Relaxed structures: Fddd RuAl2(111) on Immm CsS(011)

4 cells of RuAl2(111) on 3 of CsS(011), with [1-21] along [31-1]; the film is strained by +2.8% and −3.4% in the plane and +0.4% along its normal. The learned potential PET-MAD placed the film on the substrate, for up to three pairs of terminations. DFT then relaxed up to 6 Å on each side of the interface, with the rest of the substrate held and the rest of the film rigid, and the same atoms of each slab alone.

The interface (96 Al, 24 Cs, 48 Ru and 24 S atoms), relaxed in r2SCAN+rVV10:
192
Lattice="-7.6976 -5.7597 0 7.6976 -5.7597 0 0 0 57.6" pbc="T T F"
Cs -0.004 -8.969 6.871
Cs -2.57 -3.21 6.871
Cs 2.562 -3.21 6.871
S -5.139 -5.458 7.374
S -0.007 -5.458 7.374
S 5.125 -5.458 7.374
S -5.139 -4.126 9.02
S -0.007 -4.126 9.02
S 5.125 -4.126 9.02
Cs -2.573 -6.41 9.522
Cs 2.559 -6.41 9.522
Cs -0.007 -0.65 9.522
Cs -5.132 -4.29 12.517
Cs 0 -4.29 12.517
Cs 5.132 -4.29 12.517
S -2.566 -6.574 13.037
S 2.566 -6.574 13.037
S 0 -0.815 13.037
S 0 -10.994 14.661
S -2.566 -5.234 14.661
S 2.566 -5.234 14.661
Cs -5.132 -7.518 15.181
Cs 0 -7.518 15.181
Cs 5.132 -7.518 15.181
Cs 0 -11.144 18.172
Cs -2.566 -5.384 18.172
Cs 2.566 -5.384 18.172
S -5.132 -7.668 18.692
S 0 -7.668 18.692
S 5.132 -7.668 18.692
S -5.132 -6.328 20.316
S 0 -6.328 20.316
S 5.132 -6.328 20.316
Cs -2.566 -8.613 20.836
Cs 2.566 -8.613 20.836
Cs 0 -2.853 20.836
Cs -5.211 -6.561 23.707
Cs -0.226 -6.381 23.799
Cs 4.909 -6.431 23.755
S -2.722 -8.737 24.192
S -0.159 -2.833 24.266
S 2.344 -8.357 25.362
Cs -0.423 -10.181 26.125
Cs -2.436 -3.989 26.332
Cs 2.405 -3.764 26.264
S 2.995 -7.235 27.052
S -2.19 -7.96 28.016
S -0.889 -1.432 28.183
Al 2.644 -8.132 29.125
Al -6.89 -6.212 29.304
Al 4.68 -3.821 29.319
Al -1.147 -4.988 29.443
Al -0.496 -8.306 29.74
Al 5.336 -6.628 29.905
Al -4.213 -5.187 29.994
Al 1.602 -3.687 30.05
Ru 1.336 -9.819 30.41
Ru -2.475 -6.915 30.404
Ru 3.226 -5.495 30.443
Ru -0.604 -2.676 30.358
Ru 4.006 -8.369 31.285
Ru -5.6 -6.961 31.307
Ru -1.715 -9.843 31.381
Ru 0.236 -5.437 31.391
Al 1.631 -7.471 31.48
Al 3.637 -3.154 31.597
Al -0.273 -0.321 31.637
Al -2.211 -4.602 31.658
Al -1.131 -7.409 32.42
Al 4.622 -5.973 32.468
Al -5.019 -4.539 32.487
Al 0.75 -3.084 32.502
Al -3.552 -6.621 32.831
Al -1.665 -2.313 32.833
Al 0.294 -9.487 32.858
Al 2.222 -5.168 32.872
Al -2.676 -9.381 33.727
Al 3.063 -7.933 33.678
Al -6.529 -6.508 33.73
Al -0.768 -5.072 33.744
Ru 0.786 -7.007 34.066
Ru 6.562 -5.585 34.077
Ru -3.071 -4.12 34.065
Ru 2.722 -2.681 34.066
Ru 1.632 -9.889 34.974
Ru -2.216 -7.009 34.974
Ru 3.557 -5.57 34.974
Ru -0.292 -2.69 34.974
Al -0.665 -8.946 35.278
Al 5.109 -7.506 35.278
Al -4.513 -6.066 35.278
Al 1.26 -4.626 35.278
Al 2.136 -7.448 36.181
Al -1.713 -4.568 36.181
Al 4.06 -3.128 36.181
Al 0.211 -0.248 36.181
Al -0.236 -6.615 36.533
Al 5.538 -5.175 36.533
Al -4.085 -3.735 36.533
Al 1.689 -2.295 36.533
Al 0.638 -9.436 37.434
Al -3.211 -6.556 37.434
Al 2.562 -5.116 37.434
Al -1.287 -2.236 37.434
Ru -1.658 -8.489 37.74
Ru 4.115 -7.049 37.74
Ru -5.507 -5.609 37.74
Ru 0.266 -4.169 37.74
Ru 1.101 -7.038 38.662
Ru 6.875 -5.598 38.662
Ru -2.748 -4.158 38.662
Ru 3.026 -2.719 38.662
Al 2.653 -8.975 38.965
Al -1.196 -6.095 38.965
Al 4.578 -4.655 38.965
Al 0.729 -1.775 38.965
Al -0.32 -8.917 39.869
Al -4.169 -6.037 39.869
Al 1.605 -4.597 39.869
Al -2.244 -1.717 39.869
Al -2.691 -8.084 40.22
Al 3.082 -6.644 40.22
Al -6.54 -5.204 40.22
Al -0.767 -3.764 40.22
Al 0.107 -6.585 41.121
Al 5.88 -5.145 41.121
Al -3.742 -3.705 41.121
Al 2.031 -2.265 41.121
Ru 1.66 -8.518 41.427
Ru -2.189 -5.638 41.427
Ru 3.584 -4.198 41.427
Ru -0.265 -1.318 41.427
Ru -1.354 -8.507 42.349
Ru 4.419 -7.067 42.349
Ru -5.203 -5.627 42.349
Ru 0.57 -4.187 42.349
Al 0.198 -10.443 42.653
Al -3.651 -7.564 42.653
Al 2.122 -6.124 42.653
Al -1.727 -3.244 42.653
Al 2.998 -8.946 43.556
Al -0.851 -6.066 43.556
Al 4.922 -4.626 43.556
Al 1.073 -1.746 43.556
Al 0.627 -8.113 43.908
Al 6.4 -6.673 43.908
Al -3.222 -5.233 43.908
Al 2.551 -3.793 43.908
Al -2.349 -8.054 44.809
Al 3.424 -6.614 44.809
Al -6.198 -5.174 44.809
Al -0.424 -3.734 44.809
Ru -0.796 -9.987 45.115
Ru -4.645 -7.107 45.115
Ru 1.129 -5.667 45.115
Ru -2.72 -2.787 45.115
Ru 1.972 -8.524 46.006
Ru -1.877 -5.644 46.006
Ru 3.897 -4.204 46.006
Ru 0.048 -1.325 46.006
Al -0.331 -7.585 46.357
Al 5.442 -6.146 46.357
Al -4.18 -4.705 46.357
Al 1.594 -3.266 46.357
Al 0.538 -10.363 47.247
Al -3.311 -7.483 47.247
Al 2.462 -6.043 47.247
Al -1.387 -3.163 47.247
Al -1.85 -9.549 47.637
Al 3.923 -8.109 47.637
Al -5.699 -6.669 47.637
Al 0.074 -5.229 47.637
Al 1.08 -8.041 48.455
Al -2.769 -5.162 48.455
Al 3.005 -3.722 48.455
Al -0.844 -0.842 48.455
Ru -1.303 -7.145 48.719
Ru 4.47 -5.706 48.719
Ru -5.152 -4.266 48.719
Ru 0.622 -2.826 48.719
Ru -0.548 -10.023 49.708
Ru -4.397 -7.143 49.708
Ru 1.376 -5.703 49.708
Ru -2.473 -2.823 49.708
Al -2.67 -8.873 50.188
Al 3.103 -7.434 50.188
Al -6.519 -5.994 50.188
Al -0.746 -4.554 50.188
Al 0.11 -7.7 50.737
Al 5.883 -6.26 50.737
Al -3.739 -4.82 50.737
Al 2.034 -3.38 50.737

The strained slab of Fddd RuAl2(111) alone (96 Al and 48 Ru atoms), relaxed in r2SCAN+rVV10:
144
Lattice="-7.6976 -5.7597 0 7.6976 -5.7597 0 0 0 34.56" pbc="T T F"
Al 2.545 -7.791 6.579
Al -1.304 -4.911 6.579
Al 4.469 -3.471 6.579
Al 0.621 -0.591 6.579
Al -0.43 -8.049 7.153
Al 5.344 -6.609 7.153
Al -4.279 -5.169 7.153
Al 1.495 -3.73 7.153
Ru 1.284 -9.79 7.614
Ru -2.565 -6.911 7.614
Ru 3.209 -5.471 7.614
Ru -0.64 -2.591 7.614
Ru -1.789 -9.781 8.576
Ru 3.985 -8.341 8.576
Ru -5.637 -6.901 8.576
Ru 0.136 -5.461 8.576
Al 1.593 -7.459 8.879
Al -2.256 -4.58 8.879
Al 3.518 -3.14 8.879
Al -0.331 -0.26 8.879
Al -1.215 -7.382 9.689
Al 4.558 -5.942 9.689
Al -5.064 -4.502 9.689
Al 0.709 -3.062 9.689
Al 0.224 -9.467 10.085
Al -3.625 -6.587 10.085
Al 2.148 -5.147 10.085
Al -1.7 -2.267 10.085
Al -2.733 -9.357 10.96
Al 3.04 -7.917 10.96
Al -6.582 -6.477 10.96
Al -0.808 -5.037 10.96
Ru 0.737 -6.979 11.307
Ru 6.51 -5.539 11.307
Ru -3.112 -4.099 11.307
Ru 2.661 -2.659 11.307
Ru 1.582 -9.859 12.211
Ru -2.267 -6.979 12.211
Ru 3.506 -5.539 12.211
Ru -0.343 -2.659 12.211
Al -0.715 -8.916 12.515
Al 5.058 -7.476 12.515
Al -4.564 -6.036 12.515
Al 1.209 -4.596 12.515
Al 2.085 -7.418 13.418
Al -1.764 -4.538 13.418
Al 4.009 -3.098 13.418
Al 0.161 -0.218 13.418
Al -0.286 -6.585 13.77
Al 5.487 -5.145 13.77
Al -4.135 -3.705 13.77
Al 1.638 -2.265 13.77
Al 0.587 -9.406 14.671
Al -3.262 -6.526 14.671
Al 2.512 -5.086 14.671
Al -1.337 -2.206 14.671
Ru -1.709 -8.459 14.977
Ru 4.064 -7.019 14.977
Ru -5.558 -5.579 14.977
Ru 0.216 -4.139 14.977
Ru 1.051 -7.008 15.899
Ru 6.824 -5.568 15.899
Ru -2.798 -4.128 15.899
Ru 2.975 -2.688 15.899
Al 2.603 -8.944 16.202
Al -1.246 -6.065 16.202
Al 4.527 -4.625 16.202
Al 0.678 -1.745 16.202
Al -0.37 -8.887 17.106
Al 5.403 -7.447 17.106
Al -4.219 -6.007 17.106
Al 1.554 -4.567 17.106
Al -2.742 -8.054 17.457
Al 3.032 -6.614 17.457
Al -6.59 -5.174 17.457
Al -0.817 -3.734 17.457
Al 0.056 -6.555 18.358
Al 5.829 -5.115 18.358
Al -3.793 -3.675 18.358
Al 1.981 -2.235 18.358
Ru 1.609 -8.488 18.664
Ru -2.24 -5.608 18.664
Ru 3.533 -4.168 18.664
Ru -0.315 -1.288 18.664
Ru -1.405 -8.477 19.586
Ru 4.368 -7.037 19.586
Ru -5.254 -5.597 19.586
Ru 0.52 -4.157 19.586
Al 0.147 -10.413 19.89
Al -3.702 -7.533 19.89
Al 2.071 -6.093 19.89
Al -1.777 -3.214 19.89
Al 2.947 -8.916 20.794
Al -0.902 -6.036 20.794
Al 4.872 -4.596 20.794
Al 1.023 -1.716 20.794
Al 0.576 -8.083 21.145
Al 6.349 -6.643 21.145
Al -3.273 -5.203 21.145
Al 2.5 -3.763 21.145
Al -2.399 -8.024 22.046
Al 3.374 -6.584 22.046
Al -6.248 -5.144 22.046
Al -0.475 -3.704 22.046
Ru -0.847 -9.957 22.352
Ru -4.695 -7.077 22.352
Ru 1.078 -5.637 22.352
Ru -2.771 -2.757 22.352
Ru 1.922 -8.494 23.243
Ru -1.927 -5.614 23.243
Ru 3.846 -4.174 23.243
Ru -0.003 -1.294 23.243
Al -0.381 -7.555 23.595
Al 5.392 -6.115 23.595
Al -4.23 -4.675 23.595
Al 1.543 -3.235 23.595
Al 0.487 -10.333 24.484
Al -3.362 -7.453 24.484
Al 2.412 -6.013 24.484
Al -1.437 -3.133 24.484
Al -1.901 -9.518 24.874
Al 3.872 -8.079 24.874
Al -5.75 -6.639 24.874
Al 0.024 -5.199 24.874
Al 1.03 -8.011 25.692
Al -2.819 -5.131 25.692
Al 2.954 -3.691 25.692
Al -0.895 -0.812 25.692
Ru -1.353 -7.115 25.956
Ru 4.42 -5.675 25.956
Ru -5.202 -4.235 25.956
Ru 0.571 -2.795 25.956
Ru -0.599 -9.993 26.945
Ru -4.448 -7.113 26.945
Ru 1.326 -5.673 26.945
Ru -2.523 -2.793 26.945
Al -2.721 -8.843 27.425
Al 3.052 -7.403 27.425
Al -6.57 -5.963 27.425
Al -0.797 -4.523 27.425
Al 0.059 -7.67 27.974
Al 5.832 -6.23 27.974
Al -3.79 -4.79 27.974
Al 1.983 -3.35 27.974
